Relaxed structures from a DFT study of these cases, among others:
- a parallel bilayer of WS2 on MoS2 in AbA BcB stacking; sites lettered from the bottom, anions in capitals, strained to a common lattice
- a parallel bilayer of WS2 on MoS2 in AbA CaC stacking; sites lettered from the bottom, anions in capitals, strained to a common lattice
- a parallel bilayer of WS2 on MoS2 midway between AbA BcB and AbA CaC stacking; sites lettered from the bottom, anions in capitals, strained to a common lattice
- a parallel bilayer of WS2 on MoS2 in AbA AbA stacking; sites lettered from the bottom, anions in capitals, strained to a common lattice
- a parallel bilayer of WS2 on MoS2 sliding from AbA BcB to AbA CaC stacking; sites lettered from the bottom, anions in capitals, strained to a common lattice
- a parallel bilayer of WS2 on MoS2 with its upper layer shifted 1/6 of the cell's long diagonal from AbA AbA stacking; sites lettered from the bottom, anions in capitals, strained to a common lattice
- a parallel bilayer of WS2 on MoS2 with its upper layer shifted 5/12 of the cell's long diagonal from AbA AbA stacking; sites lettered from the bottom, anions in capitals, strained to a common lattice
- a parallel bilayer of WS2 on MoS2 with its upper layer shifted 7/12 of the cell's long diagonal from AbA AbA stacking; sites lettered from the bottom, anions in capitals, strained to a common lattice

They can include metastable forms, forms that only their symmetry keeps from distorting, and reference structures, such as a clean host or a free molecule. Many lattices were held, and may come from another functional.

A free-standing sheet (1 Mo, 4 S and 1 W atoms), relaxed in r2SCAN+rVV10:
6
Lattice="2.7473 -1.5861 0 2.7473 1.5861 0 0 0 24" pbc="T T F"
S 0 0 7.017
Mo 1.832 0 8.575
S 0 0 10.134
S 0 0 13.853
W 1.832 0 15.418
S 0 0 16.983

A free-standing sheet (1 Mo, 4 S and 1 W atoms), relaxed in r2SCAN+rVV10 with the layers' lateral shift held:
6
Lattice="2.7473 -1.5861 0 2.7473 1.5861 0 0 0 24" pbc="T T F"
S 0.003 0 7.144
Mo 1.832 0 8.702
S 5.492 0 10.26
S 0.918 0 13.726
W 2.747 0 15.291
S 0.913 0 16.857

A free-standing sheet (1 Mo, 4 S and 1 W atoms), relaxed in r2SCAN+rVV10 with the layers' lateral shift held:
6
Lattice="2.7473 -1.5861 0 2.7473 1.5861 0 0 0 24" pbc="T T F"
S 5.493 0 7.285
Mo 1.831 0 8.843
S 0.001 0 10.401
S 2.288 0 13.585
W 4.121 0 15.15
S 2.29 0 16.715

A free-standing sheet (1 Mo, 4 S and 1 W atoms), relaxed in r2SCAN+rVV10 with the layers' lateral shift held:
6
Lattice="2.7473 -1.5861 0 2.7473 1.5861 0 0 0 24" pbc="T T F"
S 0.001 0 7.287
Mo 1.832 0 8.845
S 5.493 0 10.403
S 3.206 0 13.583
W 5.037 0 15.148
S 3.204 0 16.713

A free-standing sheet (1 Mo, 4 S and 1 W atoms), relaxed in r2SCAN+rVV10 with the layers' lateral shift held:
6
Lattice="2.7473 -1.5861 0 2.7473 1.5861 0 0 0 24" pbc="T T F"
S 5.492 0 7.144
Mo 1.831 0 8.702
S 0.003 0 10.261
S 4.576 0 13.726
W 0.916 0 15.291
S 4.581 0 16.856

A free-standing sheet (1 Mo, 4 S and 1 W atoms), relaxed in rev-vdW-DF2:
6
Lattice="2.7425 -1.5834 0 2.7425 1.5834 0 0 0 24" pbc="T T F"
S 0 0 7.03
Mo 1.828 0 8.6
S 0 0 10.171
S 0 0 13.81
W 1.828 0 15.391
S 0 0 16.97

A free-standing sheet (1 Mo, 4 S and 1 W atoms), relaxed in rev-vdW-DF2 with the layers' lateral shift held:
6
Lattice="2.7425 -1.5834 0 2.7425 1.5834 0 0 0 24" pbc="T T F"
S 0.003 0 7.149
Mo 1.829 0 8.719
S 5.482 0 10.29
S 0.917 0 13.691
W 2.742 0 15.271
S 0.912 0 16.851

A free-standing sheet (1 Mo, 4 S and 1 W atoms), relaxed in rev-vdW-DF2 with the layers' lateral shift held:
6
Lattice="2.7425 -1.5834 0 2.7425 1.5834 0 0 0 24" pbc="T T F"
S 5.483 0 7.299
Mo 1.828 0 8.868
S 0.002 0 10.439
S 2.284 0 13.542
W 4.114 0 15.122
S 2.286 0 16.702

A free-standing sheet (1 Mo, 4 S and 1 W atoms), relaxed in rev-vdW-DF2 with the layers' lateral shift held:
6
Lattice="2.7425 -1.5834 0 2.7425 1.5834 0 0 0 24" pbc="T T F"
S 0.001 0 7.3
Mo 1.829 0 8.87
S 5.484 0 10.441
S 3.201 0 13.539
W 5.028 0 15.12
S 3.198 0 16.7

A free-standing sheet (1 Mo, 4 S and 1 W atoms), relaxed in rev-vdW-DF2 with the layers' lateral shift held:
6
Lattice="2.7425 -1.5834 0 2.7425 1.5834 0 0 0 24" pbc="T T F"
S 5.483 0 7.15
Mo 1.828 0 8.72
S 0.003 0 10.29
S 4.568 0 13.69
W 0.914 0 15.271
S 4.573 0 16.851

A free-standing sheet (1 Mo, 4 S and 1 W atoms), relaxed in optB86b-vdW:
6
Lattice="2.7408 -1.5824 0 2.7408 1.5824 0 0 0 24" pbc="T T F"
S 0 0 7.026
Mo 1.827 0 8.596
S 0 0 10.167
S 0 0 13.813
W 1.827 0 15.394
S 0 0 16.974

A free-standing sheet (1 Mo, 4 S and 1 W atoms), relaxed in optB86b-vdW with the layers' lateral shift held:
6
Lattice="2.7408 -1.5824 0 2.7408 1.5824 0 0 0 24" pbc="T T F"
S 0.003 0 7.141
Mo 1.828 0 8.712
S 5.479 0 10.283
S 0.916 0 13.697
W 2.74 0 15.278
S 0.911 0 16.859

A free-standing sheet (1 Mo, 4 S and 1 W atoms), relaxed in optB86b-vdW:
6
Lattice="2.7408 -1.5824 0 2.7408 1.5824 0 0 0 24" pbc="T T F"
S 0 0 7.32
Mo 1.827 0 8.89
S 0 0 10.462
S 1.827 0 13.519
W 3.654 0 15.099
S 1.827 0 16.68

A free-standing sheet (1 Mo, 4 S and 1 W atoms), relaxed in optB86b-vdW with the layers' lateral shift held:
6
Lattice="2.7408 -1.5824 0 2.7408 1.5824 0 0 0 24" pbc="T T F"
S 5.48 0 7.288
Mo 1.827 0 8.858
S 0.002 0 10.43
S 2.283 0 13.55
W 4.111 0 15.131
S 2.285 0 16.712

A free-standing sheet (1 Mo, 4 S and 1 W atoms), relaxed in optB86b-vdW with the layers' lateral shift held:
6
Lattice="2.7408 -1.5824 0 2.7408 1.5824 0 0 0 24" pbc="T T F"
S 0 0 7.264
Mo 1.827 0 8.834
S 0 0 10.405
S 2.741 0 13.575
W 4.568 0 15.156
S 2.74 0 16.736

A free-standing sheet (1 Mo, 4 S and 1 W atoms), relaxed in optB86b-vdW with the layers' lateral shift held:
6
Lattice="2.7408 -1.5824 0 2.7408 1.5824 0 0 0 24" pbc="T T F"
S 0.001 0 7.29
Mo 1.827 0 8.861
S 5.48 0 10.431
S 3.199 0 13.548
W 5.025 0 15.13
S 3.196 0 16.71

A free-standing sheet (1 Mo, 4 S and 1 W atoms), relaxed in optB86b-vdW:
6
Lattice="2.7408 -1.5824 0 2.7408 1.5824 0 0 0 24" pbc="T T F"
S 0 0 7.322
Mo 1.827 0 8.892
S 0 0 10.463
S 3.654 0 13.517
W 0 0 15.098
S 3.654 0 16.679

A free-standing sheet (1 Mo, 4 S and 1 W atoms), relaxed in optB86b-vdW with the layers' lateral shift held:
6
Lattice="2.7408 -1.5824 0 2.7408 1.5824 0 0 0 24" pbc="T T F"
S 5.479 0 7.142
Mo 1.827 0 8.712
S 0.003 0 10.283
S 4.565 0 13.697
W 0.914 0 15.278
S 4.57 0 16.858

A free-standing sheet (1 Mo, 4 S and 1 W atoms), relaxed in LDA:
6
Lattice="2.707 -1.5629 0 2.707 1.5629 0 0 0 24" pbc="T T F"
S 0 0 7.044
Mo 1.805 0 8.599
S 0 0 10.155
S 0 0 13.822
W 1.805 0 15.389
S 0 0 16.956

A free-standing sheet (1 Mo, 4 S and 1 W atoms), relaxed in LDA with the layers' lateral shift held:
6
Lattice="2.707 -1.5629 0 2.707 1.5629 0 0 0 24" pbc="T T F"
S 0.002 0 7.188
Mo 1.805 0 8.743
S 5.412 0 10.299
S 0.904 0 13.678
W 2.707 0 15.246
S 0.901 0 16.812

A free-standing sheet (1 Mo, 4 S and 1 W atoms), relaxed in LDA with the layers' lateral shift held:
6
Lattice="2.707 -1.5629 0 2.707 1.5629 0 0 0 24" pbc="T T F"
S 5.412 0 7.377
Mo 1.805 0 8.932
S 0.002 0 10.489
S 2.255 0 13.488
W 4.061 0 15.056
S 2.257 0 16.623

A free-standing sheet (1 Mo, 4 S and 1 W atoms), relaxed in LDA with the layers' lateral shift held:
6
Lattice="2.707 -1.5629 0 2.707 1.5629 0 0 0 24" pbc="T T F"
S 0.001 0 7.38
Mo 1.805 0 8.935
S 5.413 0 10.491
S 3.16 0 13.485
W 4.963 0 15.053
S 3.157 0 16.62

A free-standing sheet (1 Mo, 4 S and 1 W atoms), relaxed in LDA with the layers' lateral shift held:
6
Lattice="2.707 -1.5629 0 2.707 1.5629 0 0 0 24" pbc="T T F"
S 5.412 0 7.188
Mo 1.804 0 8.743
S 0.002 0 10.299
S 4.509 0 13.677
W 0.903 0 15.245
S 4.514 0 16.812

A free-standing sheet (1 Mo, 4 S and 1 W atoms), relaxed in r2SCAN+rVV10 with the layers' lateral shift held:
6
Lattice="2.7473 -1.5861 0 2.7473 1.5861 0 0 0 24" pbc="T T F"
S 2.747 1.583 7.211
Mo 1.832 0 8.769
S 2.747 -1.583 10.327
S 2.747 0.394 13.659
W 4.579 0.397 15.224
S 2.747 0.399 16.789
